Relaxed point defects in K3CuO2 (P41212)

Each is one defect in a periodic cell, named by the atoms that it adds and removes. Nearby atoms may have rearranged, and its site needn't be the most stable one. Unless it was free, the lattice is the bulk crystal's, which may come from another functional.

One O vacancy (Cu16K48O31, charge +1, atomic moments summing to 0.6 μB), loosely relaxed in r2SCAN:
95
Lattice="12.0453 0 0 0 12.0453 0 0 0 13.546" pbc="T T T"
Cu 6.077 0.063 0.024
K 9.465 3.47 0.005
Cu 6.057 6.083 0.001
K 9.559 9.513 0.007
K 3.63 3.572 0.077
O 10.859 1.317 0.241
O 4.817 7.352 0.246
O 4.849 1.347 0.285
O 11 7.242 0.272
K 2.783 0.224 1.696
K 8.844 0.201 1.703
K 6.29 3.224 1.727
K 8.82 6.226 1.694
K 6.242 9.227 1.714
K 0.259 9.26 1.716
K 0.103 3.094 1.796
K 2.874 6.377 1.774
O 4.162 4.338 3.022
O 10.207 4.338 3.115
O 10.233 10.322 3.088
O 4.195 10.363 3.104
Cu 2.93 3.08 3.344
K 5.52 0.514 3.372
Cu 8.991 3.058 3.405
K 11.53 6.549 3.443
Cu 2.971 9.1 3.413
Cu 8.994 9.066 3.372
K 11.55 0.445 3.534
K 5.547 6.505 3.491
O 1.678 1.849 3.684
O 7.725 1.83 3.691
O 7.727 7.841 3.672
O 1.701 7.872 3.707
K 5.783 3.228 5.082
K 11.81 3.249 5.111
K 2.788 5.798 5.082
K 8.817 5.791 5.085
K 5.812 9.276 5.084
K 11.834 9.263 5.098
K 2.819 11.837 5.084
K 8.798 11.804 5.07
O 4.706 1.203 6.502
O 10.718 1.165 6.469
O 4.721 7.208 6.469
O 10.726 7.209 6.466
Cu 11.996 5.985 6.741
K 2.485 2.503 6.765
K 8.483 2.465 6.759
Cu 5.98 5.972 6.766
K 2.51 8.537 6.767
K 8.517 8.528 6.75
Cu 5.97 12.009 6.772
Cu 12.001 12 6.775
O 1.179 4.723 7.07
O 7.187 4.687 7.056
O 1.197 10.749 7.067
O 7.199 10.74 7.054
K 11.796 2.766 8.431
K 3.276 5.814 8.433
K 9.226 5.819 8.433
K 11.81 8.838 8.45
K 5.773 2.805 8.486
K 5.811 8.821 8.468
K 9.259 11.827 8.46
K 3.239 11.86 8.464
O 1.838 7.725 9.837
O 1.798 1.728 9.898
O 7.844 1.707 9.875
K 0.481 5.529 9.866
O 7.852 7.712 9.899
Cu 9.078 2.97 10.143
Cu 3.06 9.003 10.128
K 0.538 11.502 10.13
K 6.53 11.536 10.115
Cu 2.999 3.013 10.226
K 6.538 5.5 10.161
Cu 9.082 8.982 10.176
O 10.352 4.203 10.397
O 4.317 10.235 10.435
O 10.36 10.204 10.45
O 4.28 4.227 10.518
K 3.218 0.248 11.85
K 9.22 0.192 11.84
K 0.085 2.703 11.76
K 9.257 6.218 11.829
K 3.298 6.364 11.762
K 0.245 8.812 11.835
K 6.24 2.785 11.852
K 6.251 8.844 11.861
O 7.324 4.852 13.277
O 1.315 10.856 13.272
O 7.341 10.866 13.309
Cu 0.046 0.042 13.539
Cu 0.149 5.97 13.52
K 3.575 9.62 13.538

One K vacancy (Cu16K47O32, charge -1), relaxed in r2SCAN:
95
Lattice="12.0453 0 0 0 12.0453 0 0 0 13.546" pbc="T T T"
Cu 0.036 0.034 0.002
K 9.535 3.505 0.033
Cu 6.092 6.088 0.005
Cu 12.013 6.095 0.018
K 9.611 9.607 0.009
O 10.857 1.296 0.309
O 4.855 7.347 0.3
O 10.806 7.378 0.342
O 4.891 1.194 0.375
K 0.338 3.228 1.636
K 5.952 3.299 1.626
K 2.854 5.973 1.59
K 8.773 0.218 1.666
K 2.771 0.272 1.654
K 8.774 6.216 1.69
K 6.248 9.239 1.685
K 0.245 9.252 1.691
O 10.237 4.295 3.047
O 4.191 10.353 3.094
O 10.214 10.36 3.087
K 5.495 0.546 3.267
K 11.498 0.558 3.324
Cu 8.976 3.059 3.348
K 11.542 6.525 3.275
Cu 2.974 9.066 3.347
O 4.202 4.349 3.379
K 5.454 6.593 3.443
Cu 8.986 9.091 3.384
Cu 2.967 3.061 3.513
O 7.717 1.827 3.64
O 1.718 7.812 3.577
O 1.683 1.816 3.672
O 7.722 7.861 3.687
K 8.852 5.801 5.041
K 2.813 11.83 5.045
K 5.861 3.207 5.116
K 11.839 3.228 5.066
K 2.787 5.84 5.094
K 11.853 9.246 5.055
K 5.823 9.305 5.076
K 8.83 11.834 5.063
O 4.707 1.162 6.493
O 10.731 1.188 6.5
O 10.736 7.223 6.474
O 4.747 7.25 6.491
Cu 11.992 5.977 6.747
K 2.511 2.509 6.762
K 8.549 2.52 6.756
Cu 6.013 6.009 6.771
K 2.523 8.546 6.768
K 8.507 8.503 6.768
Cu 5.982 11.992 6.787
Cu 11.996 11.994 6.76
O 1.165 4.704 7.037
O 1.189 10.728 7.029
O 7.253 4.745 7.051
O 7.226 10.733 7.062
K 5.851 2.778 8.445
K 3.21 5.857 8.426
K 11.835 2.806 8.493
K 9.309 5.821 8.465
K 5.805 8.848 8.501
K 11.841 8.824 8.48
K 3.229 11.838 8.472
K 9.252 11.852 8.484
O 1.815 1.676 9.881
O 1.835 7.709 9.916
O 7.861 7.718 9.866
O 7.823 1.712 9.973
Cu 3.065 2.953 10.029
K 6.596 5.447 10.101
Cu 9.071 2.972 10.197
O 4.356 4.184 10.157
Cu 3.064 8.975 10.197
Cu 9.093 8.984 10.155
K 0.566 11.49 10.223
K 0.553 5.488 10.279
K 6.529 11.539 10.264
O 10.361 4.189 10.437
O 10.365 10.211 10.443
O 4.295 10.243 10.486
K 9.258 0.237 11.853
K 3.235 0.332 11.911
K 0.273 2.765 11.891
K 3.303 5.941 11.921
K 9.243 6.241 11.86
K 0.22 8.77 11.884
K 6.218 8.771 11.857
K 5.981 2.849 11.956
O 1.196 4.877 13.175
O 7.386 10.8 13.203
O 1.301 10.859 13.242
O 7.348 4.853 13.258
K 3.513 9.535 13.522
Cu 6.107 12.012 13.526

One Cu vacancy (Cu15K48O32, charge -1), relaxed in r2SCAN:
95
Lattice="12.0453 0 0 0 12.0453 0 0 0 13.546" pbc="T T T"
O 10.696 1.373 0.033
K 3.404 3.403 0.006
Cu 6.042 6.041 0.005
Cu 0.018 6.066 0.013
K 9.664 9.665 0.006
K 3.61 9.507 0.1
O 4.863 1.323 0.18
O 10.79 7.304 0.181
O 4.819 7.297 0.293
K 2.981 0.099 1.631
K 8.789 0.324 1.681
K 6.203 3.211 1.689
K 0.046 3.259 1.725
K 2.827 6.173 1.735
K 8.841 6.251 1.717
K 0.308 8.957 1.672
K 6.319 9.154 1.71
K 11.963 0.073 1.846
O 10.252 10.337 2.869
O 4.294 10.276 3.124
O 4.191 4.276 3.215
O 10.175 4.408 3.23
O 1.652 1.751 3.347
Cu 2.936 2.993 3.312
Cu 9.041 9.101 3.344
Cu 8.935 3.139 3.437
Cu 3.054 9.019 3.421
K 5.586 0.442 3.505
K 5.538 6.515 3.512
O 7.692 1.875 3.665
K 11.559 6.516 3.693
O 1.766 7.812 3.75
O 7.791 7.874 3.755
K 2.731 11.854 4.941
K 11.79 2.934 4.993
K 11.845 9.398 4.955
K 9.085 11.96 4.975
K 5.831 3.208 5.112
K 2.794 5.7 5.091
K 5.895 9.286 5.099
K 8.825 5.821 5.169
O 4.717 7.187 6.394
O 4.648 1.142 6.473
O 10.835 7.288 6.504
K 2.466 8.488 6.582
O 10.728 1.208 6.713
Cu 5.973 12.015 6.74
K 2.496 2.495 6.768
Cu 5.976 5.974 6.764
Cu 12.016 5.972 6.805
K 8.659 8.658 6.769
O 1.206 10.728 6.825
Cu 12.012 12.013 6.766
K 8.488 2.465 6.951
O 7.291 10.835 7.04
O 1.143 4.646 7.068
O 7.189 4.715 7.139
K 3.21 5.832 8.429
K 9.285 5.891 8.444
K 5.822 8.824 8.373
K 5.702 2.793 8.451
K 2.931 11.788 8.55
K 11.858 2.727 8.603
K 11.963 9.084 8.57
K 9.4 11.849 8.588
O 7.806 1.764 9.799
O 7.871 7.788 9.794
O 1.876 7.685 9.887
K 6.516 11.558 9.855
K 6.519 5.534 10.029
K 0.442 5.582 10.043
Cu 9.017 3.05 10.123
Cu 3.139 8.93 10.11
O 1.759 1.652 10.205
Cu 3 2.938 10.234
Cu 9.097 9.039 10.202
O 4.282 4.193 10.327
O 4.407 10.173 10.311
O 10.277 4.287 10.42
O 10.332 10.253 10.674
K 0.075 11.96 11.697
K 3.263 0.044 11.824
K 6.172 2.826 11.816
K 9.155 6.314 11.836
K 6.25 8.842 11.833
K 8.959 0.31 11.876
K 0.102 2.982 11.917
K 3.213 6.2 11.861
K 0.319 8.785 11.865
O 7.297 4.817 13.261
O 1.323 4.862 13.374
O 7.306 10.793 13.37
Cu 6.068 0.019 13.544
K 9.508 3.61 13.455
O 1.37 10.691 13.513

One interstitial O atom (Cu16K48O33, charge -2), loosely relaxed in r2SCAN:
97
Lattice="12.0453 0 0 0 12.0453 0 0 0 13.546" pbc="T T T"
Cu 6.161 0.021 0.008
O 1.608 1.623 0.007
K 3.356 3.372 0.012
Cu 6.062 6.075 0.008
Cu 12.039 6.181 0
K 9.677 9.703 0.031
K 9.584 3.535 0.172
O 4.843 7.365 0.234
O 10.666 1.223 0.382
O 5.081 1.358 0.443
O 10.744 7.362 0.373
K 0.371 3.187 1.56
K 2.842 6.24 1.615
K 2.799 0.217 1.672
K 8.734 6.284 1.723
K 6.235 9.222 1.666
K 0.255 9.276 1.652
K 8.708 0.194 1.755
K 6.218 3.35 1.771
K 11.598 0.533 3.032
O 10.147 4.334 3.086
O 10.208 10.356 3.133
K 5.472 0.561 3.249
O 4.18 4.371 3.184
K 11.539 6.521 3.245
O 4.274 10.306 3.169
Cu 8.935 3.066 3.435
Cu 3.001 9.068 3.367
Cu 8.988 9.085 3.434
Cu 2.977 3.07 3.497
K 5.444 6.61 3.535
O 1.716 7.841 3.61
O 7.707 7.865 3.726
O 1.724 1.84 3.833
O 7.669 1.849 3.772
K 11.784 3.176 5.049
K 2.74 5.793 5.048
K 11.855 9.263 5.016
K 2.842 11.813 5.049
K 5.756 3.214 5.147
K 8.85 5.823 5.079
K 5.862 9.331 5.103
K 8.904 11.871 5.088
O 4.723 7.215 6.435
O 10.757 7.25 6.474
O 4.688 1.163 6.559
O 10.712 1.207 6.616
Cu 11.998 5.985 6.732
K 2.497 8.509 6.711
K 2.399 2.406 6.768
K 8.495 2.505 6.796
Cu 5.981 5.986 6.762
K 8.547 8.552 6.769
Cu 5.982 12.004 6.824
Cu 11.991 12.002 6.762
O 1.196 10.723 6.919
O 1.154 4.689 6.983
O 7.213 4.732 7.093
O 7.247 10.759 7.057
K 3.194 5.774 8.392
K 9.323 5.869 8.436
K 11.868 8.904 8.443
K 5.792 2.75 8.49
K 11.798 2.854 8.493
K 5.81 8.858 8.457
K 3.168 11.796 8.49
K 9.242 11.875 8.512
O 1.822 1.734 9.711
O 1.834 7.68 9.784
O 7.853 7.717 9.817
O 7.831 1.727 9.944
Cu 3.06 2.981 10.039
K 6.602 5.45 9.999
Cu 3.055 8.947 10.104
Cu 9.072 9 10.102
Cu 9.054 3.017 10.176
O 4.36 4.187 10.347
K 0.547 5.484 10.31
K 6.508 11.554 10.315
O 10.293 4.289 10.377
O 4.327 10.158 10.448
O 10.346 10.223 10.373
K 0.527 11.599 10.484
K 3.343 6.225 11.776
K 0.16 8.731 11.789
K 6.278 8.74 11.824
K 9.275 0.248 11.883
K 0.21 2.801 11.872
K 6.219 2.857 11.933
K 9.206 6.253 11.878
K 3.164 0.391 11.987
O 1.336 5.106 13.111
O 1.22 10.677 13.153
O 7.338 10.77 13.172
O 7.353 4.858 13.32
K 3.526 9.595 13.344
Cu 0.066 0.074 13.534

One interstitial O atom (Cu16K48O33, charge -1, atomic moments summing to 0.9 μB), loosely relaxed in r2SCAN:
97
Lattice="12.0453 0 0 0 12.0453 0 0 0 13.546" pbc="T T T"
Cu 6.152 0.033 0.024
O 1.518 1.536 0.004
K 3.294 3.308 0.011
Cu 6.079 6.096 0.006
K 9.679 9.697 0.024
K 9.564 3.507 0.172
O 4.843 7.379 0.203
O 10.794 7.373 0.326
O 10.692 1.151 0.374
O 5.019 1.344 0.4
K 0.345 3.206 1.607
K 2.855 6.227 1.612
K 2.86 0.213 1.716
K 8.77 6.283 1.707
K 0.25 9.234 1.671
K 6.225 9.225 1.673
K 8.689 0.192 1.768
K 6.21 3.324 1.763
O 10.2 4.303 3.046
O 10.218 10.355 3.069
K 11.574 0.545 3.151
O 4.179 4.371 3.18
O 4.257 10.319 3.176
K 11.543 6.516 3.279
K 5.502 0.561 3.359
Cu 8.965 3.066 3.424
Cu 2.99 9.071 3.366
Cu 8.984 9.099 3.401
Cu 2.966 3.077 3.457
K 5.465 6.597 3.527
O 1.708 7.84 3.596
O 7.722 7.874 3.729
O 1.727 1.831 3.779
O 7.7 1.855 3.782
K 2.747 5.803 5.047
K 11.848 9.266 5.029
K 5.769 3.233 5.147
K 11.811 3.196 5.067
K 8.851 5.805 5.069
K 5.847 9.321 5.11
K 2.826 11.811 5.073
K 8.889 11.838 5.095
O 4.697 1.169 6.531
O 4.721 7.219 6.455
O 10.753 7.24 6.463
O 10.714 1.202 6.565
Cu 12 5.985 6.734
K 2.493 8.517 6.738
K 2.427 2.435 6.771
K 8.5 2.5 6.778
Cu 5.987 5.993 6.76
K 8.521 8.527 6.768
Cu 5.983 12.004 6.808
Cu 11.983 11.995 6.757
O 1.16 4.698 7.013
O 1.187 10.727 6.965
O 7.217 4.734 7.071
O 7.235 10.754 7.074
K 3.217 5.791 8.397
K 9.312 5.854 8.432
K 11.833 8.897 8.438
K 5.805 2.758 8.493
K 11.797 2.834 8.472
K 5.794 8.861 8.472
K 3.186 11.822 8.475
K 9.247 11.868 8.506
O 1.812 1.734 9.767
O 1.839 7.713 9.777
O 7.86 7.729 9.814
O 7.837 1.721 9.955
K 6.583 5.478 10.005
Cu 3.066 2.971 10.073
Cu 3.057 8.974 10.122
Cu 9.092 8.99 10.123
Cu 9.067 3.001 10.182
K 0.543 5.519 10.201
O 4.36 4.184 10.345
K 6.503 11.562 10.29
O 10.311 4.271 10.376
O 10.344 10.23 10.44
K 0.532 11.576 10.366
O 4.293 10.215 10.491
K 0.204 2.871 11.825
K 3.31 6.212 11.783
K 0.163 8.709 11.776
K 6.277 8.777 11.838
K 9.23 0.249 11.866
K 3.183 0.365 11.938
K 6.212 2.875 11.933
K 9.211 6.246 11.873
O 1.327 5.027 13.14
O 1.131 10.71 13.167
O 7.356 10.802 13.221
O 7.367 4.868 13.346
K 3.494 9.578 13.352
Cu 0.182 0.202 13.537
Cu 0.023 6.163 13.525

One interstitial K atom (Cu16K49O32, charge +1), relaxed in r2SCAN:
97
Lattice="12.0453 0 0 0 12.0453 0 0 0 13.546" pbc="T T T"
Cu 6.084 0.027 0.016
O 4.971 7.406 0.032
O 1.306 4.784 0.136
Cu 0.041 6.05 0.057
O 10.857 7.341 0.126
K 3.522 3.489 0.276
O 4.844 1.266 0.386
K 3.128 6.484 1.52
K 8.922 0.174 1.629
K 0.036 2.745 1.6
K 8.897 6.14 1.596
K 0.223 9.214 1.612
K 2.734 0.081 1.724
K 6.318 3.234 1.691
K 6.254 9.175 1.652
K 0.933 5.162 2.88
O 4.105 4.366 3.075
K 5.6 0.417 3.183
O 10.406 4.369 3.194
O 4.14 10.25 3.156
O 10.266 10.339 3.186
Cu 2.973 3.011 3.428
Cu 9.117 3.109 3.35
Cu 2.888 8.988 3.381
Cu 8.958 9.139 3.372
K 5.638 6.431 3.529
O 1.615 7.711 3.543
O 7.81 1.9 3.565
O 7.803 7.797 3.645
K 11.545 0.442 3.743
O 1.675 1.812 3.698
K 10.985 7.049 3.703
K 8.75 11.851 5.038
K 5.812 3.138 5.054
K 8.75 5.652 5.118
K 5.819 9.257 5.054
K 0.004 9.371 5.131
K 2.902 11.831 5.103
K 11.806 3.203 5.223
K 2.895 5.89 5.181
O 10.746 7.231 6.376
O 10.717 1.113 6.492
O 4.71 1.201 6.535
O 4.776 7.233 6.506
Cu 12.005 6 6.712
K 8.526 8.524 6.681
K 2.502 2.506 6.832
Cu 5.996 5.953 6.767
Cu 5.974 12.004 6.751
Cu 12.029 11.989 6.832
K 8.482 2.415 6.877
O 7.181 4.642 7.025
K 2.603 8.567 7.014
O 7.207 10.735 7.004
O 1.175 4.736 7.081
O 1.254 10.763 7.105
K 9.247 5.792 8.4
K 11.816 8.842 8.436
K 9.252 11.77 8.438
K 11.806 2.727 8.506
K 5.773 2.814 8.473
K 3.309 5.781 8.462
K 5.854 8.841 8.459
K 3.254 11.875 8.51
O 7.837 1.714 9.814
O 1.877 7.699 9.786
O 7.894 7.679 9.773
O 1.825 1.726 9.897
K 0.467 5.544 9.861
Cu 9.076 2.967 10.108
Cu 9.114 8.947 10.08
Cu 3.076 8.983 10.139
K 6.484 11.581 10.134
Cu 3.059 2.987 10.183
K 6.552 5.499 10.16
K 0.536 11.527 10.207
O 4.336 4.206 10.431
O 10.36 4.183 10.41
O 10.38 10.167 10.403
O 4.302 10.24 10.485
K 9.195 0.175 11.722
K 3.171 6.167 11.829
K 9.275 6.254 11.773
K 0.264 8.751 11.798
K 6.327 8.826 11.755
K 3.219 0.313 11.88
K 6.175 2.78 11.866
K 0.298 2.896 11.861
K 9.537 3.45 13.237
O 1.354 10.821 13.21
O 7.343 10.849 13.24
O 7.373 4.79 13.255
K 3.637 9.616 13.285
K 9.566 9.547 13.381
Cu 0.041 12.014 13.409
O 10.804 1.206 13.543
Cu 6.151 6.073 13.457

One interstitial Cu atom (Cu17K48O32, charge +1), loosely relaxed in r2SCAN:
97
Lattice="12.0453 0 0 0 12.0453 0 0 0 13.546" pbc="T T T"
Cu 0.075 0.005 0.005
Cu 6.063 11.999 0.017
O 10.858 1.26 0.176
O 4.869 1.264 0.29
O 10.85 7.381 0.251
K 3.509 9.433 0.255
O 4.831 7.08 0.36
K 6.388 3.157 1.541
K 8.856 0.205 1.648
K 0.081 3.192 1.64
Cu 4.571 5.718 1.576
K 2.801 0.221 1.679
K 8.861 6.19 1.681
K 6.3 9.07 1.752
K 0.132 9.292 1.771
K 1.864 6.129 1.975
O 4.32 4.539 2.969
O 4.182 10.266 3.065
K 5.583 0.446 3.22
Cu 3.051 3.244 3.229
O 10.265 4.405 3.234
O 10.218 10.455 3.185
K 11.594 0.581 3.436
Cu 9.027 3.113 3.371
Cu 9.004 9.171 3.447
O 7.733 1.884 3.543
O 1.814 2.014 3.544
Cu 2.906 9.063 3.453
K 11.258 6.759 3.768
O 7.814 7.88 3.795
O 1.574 7.926 3.851
K 5.625 6.643 4.048
K 5.85 3.203 5.025
K 2.825 11.921 5.024
K 11.925 3.307 5.088
K 5.805 9.445 5.131
K 8.83 11.955 5.051
K 8.78 5.719 5.183
K 2.776 5.845 5.156
K 11.806 9.41 5.206
O 4.702 1.243 6.435
O 10.801 1.26 6.446
O 10.718 7.206 6.515
O 4.744 7.226 6.553
Cu 0.029 0.043 6.749
Cu 5.988 0.037 6.723
K 8.521 8.568 6.735
Cu 12.006 5.994 6.822
K 2.5 8.559 6.806
K 2.508 2.517 6.923
K 8.549 2.498 6.892
Cu 5.969 5.956 6.905
O 7.217 10.819 7.043
O 7.173 4.661 7.115
O 1.219 4.756 7.102
O 1.227 10.797 7.076
K 3.313 11.82 8.427
K 9.332 11.827 8.41
K 5.77 2.789 8.484
K 11.828 2.844 8.457
K 9.25 5.835 8.474
K 5.818 8.818 8.465
K 11.838 8.772 8.505
K 3.245 5.852 8.551
O 1.878 1.662 9.806
O 7.86 1.663 9.818
O 7.831 7.74 9.869
O 1.817 7.726 9.959
K 0.549 11.505 9.982
K 6.591 11.474 10.011
Cu 9.081 2.936 10.111
Cu 9.077 9 10.115
Cu 3.071 2.946 10.152
K 6.578 5.448 10.189
K 0.52 5.482 10.215
Cu 3.074 8.976 10.191
O 10.339 4.171 10.414
O 4.372 10.191 10.36
O 10.363 10.216 10.39
O 4.305 4.19 10.514
K 3.247 0.083 11.833
K 9.207 0.173 11.805
K 0.219 2.654 11.752
K 6.225 2.689 11.807
K 9.298 6.322 11.755
K 6.189 8.792 11.831
K 3.149 6.208 11.921
K 0.245 8.883 11.89
O 7.473 4.813 13.021
K 9.652 3.524 13.218
O 1.15 4.759 13.161
K 3.361 3.356 13.333
O 7.291 10.729 13.316
Cu 6.195 5.966 13.4
Cu 11.973 6.049 13.417
O 1.376 10.828 13.391
K 9.547 9.551 13.463

O in place of one K atom (Cu16K47O33, charge -1, atomic moments summing to 1.9 μB), loosely relaxed in r2SCAN:
96
Lattice="12.0453 0 0 0 12.0453 0 0 0 13.546" pbc="T T T"
Cu 0.04 12.009 0.005
K 3.264 3.448 0.228
O 10.828 7.376 0.179
O 4.733 1.303 0.278
O 4.737 7.306 0.312
O 10.847 1.171 0.392
K 11.595 3.485 1.412
K 6.365 3.154 1.529
K 8.828 6.1 1.543
K 2.581 6.231 1.643
K 6.195 9.29 1.639
K 2.744 0.088 1.677
K 8.717 0.223 1.681
K 0.112 9.207 1.689
O 4.276 4.063 3.035
O 1.354 4.424 3.119
O 4.239 10.345 3.111
O 10.154 10.382 3.143
K 5.459 6.467 3.152
K 11.596 0.544 3.278
Cu 2.686 3.193 3.325
O 9.951 4.384 3.335
Cu 8.94 9.074 3.312
K 5.226 0.706 3.418
O 7.665 7.825 3.447
Cu 2.969 9.115 3.351
Cu 8.809 3.045 3.491
K 11.66 6.351 3.453
O 7.591 1.755 3.655
O 1.643 7.975 3.651
O 2.007 1.582 3.819
K 11.858 3.278 4.959
K 2.74 5.843 4.96
K 5.866 9.216 5.018
K 5.816 3.263 5.093
K 8.753 5.98 5.057
K 11.758 9.265 5.074
K 8.777 11.825 5.054
K 2.856 11.608 5.205
O 10.743 1.16 6.412
O 4.707 1.169 6.484
O 4.683 7.246 6.458
O 10.743 7.24 6.534
K 2.493 2.476 6.55
K 8.621 2.61 6.7
Cu 5.963 6.031 6.728
Cu 12.011 5.99 6.755
K 2.412 8.453 6.795
Cu 5.972 11.982 6.779
Cu 11.989 11.979 6.782
O 1.199 4.714 6.984
O 7.181 4.754 7.032
K 8.528 8.541 6.956
O 7.191 10.705 7.059
O 1.155 10.712 7.156
K 5.812 2.763 8.42
K 11.898 2.777 8.366
K 3.241 5.777 8.361
K 9.265 5.824 8.392
K 11.79 8.809 8.508
K 5.737 8.85 8.453
K 3.223 11.888 8.513
K 9.203 11.874 8.466
O 1.846 7.7 9.781
O 7.843 7.715 9.828
O 7.787 1.695 9.913
O 1.757 1.706 9.962
Cu 9.062 2.945 10.017
K 6.567 5.46 10.045
Cu 3.031 2.955 10.113
O 10.374 4.147 10.115
K 0.581 5.426 10.103
Cu 3.054 8.97 10.125
K 0.454 11.537 10.135
Cu 9.056 8.983 10.18
O 4.331 4.175 10.254
K 6.548 11.494 10.292
O 4.295 10.209 10.487
O 10.271 10.258 10.504
K 3.144 0.257 11.849
K 6.141 2.806 11.831
K 9.274 5.932 11.835
K 3.252 6.165 11.753
K 6.23 8.722 11.832
K 0.199 8.804 11.794
K 9.198 0.391 11.928
K 11.996 2.783 11.864
O 1.229 4.902 12.959
O 7.21 4.876 13.106
O 1.308 10.798 13.212
O 7.247 10.882 13.164
Cu 0.012 6.141 13.346
K 3.514 9.52 13.397
K 9.496 9.572 13.39
Cu 5.979 0.055 13.51
Cu 5.965 6.066 13.488

O in place of one K atom (Cu16K47O33, charge -3), relaxed in r2SCAN:
96
Lattice="12.0453 0 0 0 12.0453 0 0 0 13.546" pbc="T T T"
Cu 11.81 6.379 0.039
O 10.844 1.266 0.289
O 4.813 7.18 0.475
O 10.648 7.667 0.454
K 9.484 9.907 0.452
O 5.828 0.938 1.001
K 5.056 3.326 1.313
K 0.786 3.16 1.377
K 3.083 0.482 1.524
K 2.625 6.089 1.635
K 8.495 0.954 1.657
K 8.712 6.204 1.653
K 6.137 9.236 1.664
K 0.302 9.393 1.685
K 11.435 0.677 3.042
O 10.223 4.434 3.059
O 10.183 10.415 3.159
K 5.422 6.57 3.288
K 11.432 6.67 3.312
O 4.248 10.319 3.262
Cu 2.978 9.074 3.396
Cu 8.92 9.163 3.439
Cu 9.008 3.22 3.53
O 4.018 4.446 3.475
K 5.705 0.467 3.603
Cu 2.872 3.076 3.63
O 1.662 7.865 3.555
O 7.665 7.897 3.633
O 1.647 1.773 3.699
O 7.887 1.935 4.078
K 11.86 3.252 5.025
K 8.792 5.9 5.036
K 11.891 9.34 5.023
K 2.788 11.842 5.013
K 5.805 3.318 5.094
K 5.825 9.22 5.136
K 8.981 11.831 5.149
K 2.744 5.951 5.167
O 10.751 7.246 6.382
O 4.75 1.15 6.468
O 10.784 1.292 6.624
O 4.679 7.266 6.622
K 8.604 2.615 6.658
Cu 11.991 5.991 6.726
Cu 12.026 0.021 6.804
K 2.499 2.487 6.817
Cu 5.986 6.056 6.813
K 8.516 8.502 6.841
Cu 6.024 11.981 6.791
K 2.464 8.545 6.925
O 7.251 4.8 7.034
O 1.206 10.774 7.016
O 1.16 4.725 7.057
O 7.255 10.715 7.058
K 11.731 8.899 8.337
K 5.963 2.731 8.4
K 9.334 5.819 8.425
K 3.318 11.793 8.433
K 5.791 8.855 8.492
K 9.233 11.962 8.467
K 11.855 2.885 8.574
K 3.197 5.844 8.565
O 1.918 1.626 9.699
O 7.87 7.714 9.744
O 1.637 7.847 9.717
Cu 3.186 2.876 9.906
O 7.839 1.673 10.03
Cu 9.088 9.015 10.013
O 4.495 4.077 10.107
K 6.703 5.348 10.125
Cu 2.963 8.971 10.103
K 0.649 11.47 10.104
Cu 9.061 2.978 10.192
O 10.365 10.262 10.224
K 6.559 11.421 10.253
O 10.278 4.276 10.425
K 0.484 5.619 10.409
O 4.278 10.137 10.454
K 6.102 8.463 11.693
K 9.329 0.142 11.794
K 9.211 6.471 11.841
K 0.053 8.9 11.821
K 3.313 0.464 11.973
K 0.748 2.676 11.956
K 6.109 2.678 12.028
K 3.357 4.933 12.347
O 7.341 10.436 12.663
O 7.392 4.903 13.025
O 0.855 5.11 13.062
O 1.347 10.878 13.132
K 3.437 9.35 13.217
K 9.85 3.681 13.309
O 2.959 2.588 13.44
Cu 0.054 0.025 13.485
Cu 6.102 6.031 13.534
Cu 6.442 11.712 13.5

O in place of one K atom (Cu16K47O33, charge -2, atomic moments summing to 0.9 μB), loosely relaxed in r2SCAN:
96
Lattice="12.0453 0 0 0 12.0453 0 0 0 13.546" pbc="T T T"
O 10.826 7.384 0.183
O 4.727 1.301 0.28
K 3.233 3.453 0.325
O 4.748 7.325 0.301
O 10.849 1.179 0.374
K 11.632 3.484 1.436
K 6.363 3.181 1.533
K 8.827 6.097 1.545
K 6.204 9.292 1.628
K 2.719 0.095 1.68
K 8.722 0.245 1.677
K 2.585 6.238 1.658
K 0.114 9.204 1.699
O 4.3 4.123 3.033
O 1.391 4.411 3.108
K 5.442 6.494 3.118
O 4.247 10.363 3.08
O 10.151 10.389 3.126
K 11.576 0.564 3.259
Cu 2.753 3.143 3.346
O 9.948 4.39 3.33
Cu 2.964 9.145 3.349
Cu 8.938 9.08 3.31
K 5.238 0.708 3.403
K 11.71 6.304 3.442
Cu 8.8 3.047 3.488
O 7.657 7.839 3.455
O 7.591 1.736 3.668
O 1.644 8.001 3.694
O 1.964 1.552 3.826
K 11.89 3.264 4.921
K 2.757 5.801 4.929
K 8.762 5.982 5.039
K 5.857 9.227 5.007
K 8.779 11.814 5.049
K 5.814 3.274 5.076
K 11.734 9.263 5.071
K 2.846 11.608 5.2
O 10.731 1.128 6.439
O 4.705 1.167 6.498
K 2.484 2.475 6.519
O 4.691 7.266 6.472
K 8.63 2.619 6.643
O 10.741 7.239 6.553
Cu 5.969 6.045 6.731
K 2.399 8.433 6.714
Cu 12.009 5.986 6.776
Cu 5.97 11.982 6.799
Cu 11.983 11.95 6.801
O 1.197 4.709 6.997
O 7.184 4.762 7.023
K 8.524 8.533 6.956
O 7.192 10.702 7.067
O 1.161 10.689 7.159
K 5.821 2.773 8.413
K 11.893 2.769 8.362
K 3.235 5.791 8.358
K 9.262 5.817 8.398
K 11.804 8.805 8.517
K 5.728 8.857 8.459
K 3.21 11.888 8.511
K 9.199 11.884 8.47
O 1.844 7.694 9.801
O 7.838 7.716 9.83
O 7.775 1.691 9.922
O 1.749 1.701 9.965
Cu 9.055 2.942 10.014
Cu 3.025 2.953 10.105
O 10.373 4.142 10.114
K 0.59 5.41 10.117
K 6.57 5.458 10.088
Cu 3.05 8.972 10.122
O 4.328 4.174 10.231
Cu 9.052 8.983 10.183
K 0.452 11.533 10.164
K 6.546 11.494 10.298
O 4.293 10.216 10.477
O 10.269 10.256 10.504
K 6.116 2.805 11.837
K 9.283 5.928 11.843
K 3.261 6.152 11.767
K 6.221 8.72 11.838
K 0.195 8.793 11.802
K 3.14 0.26 11.857
K 9.198 0.397 11.929
K 11.99 2.788 11.874
O 1.23 4.901 12.941
O 7.214 4.868 13.079
O 1.302 10.785 13.197
O 7.25 10.887 13.156
Cu 0.016 6.145 13.346
K 3.512 9.526 13.423
K 9.505 9.583 13.403
Cu 5.974 0.054 13.507
Cu 5.973 6.069 13.484
Cu 0.031 12.003 13.524
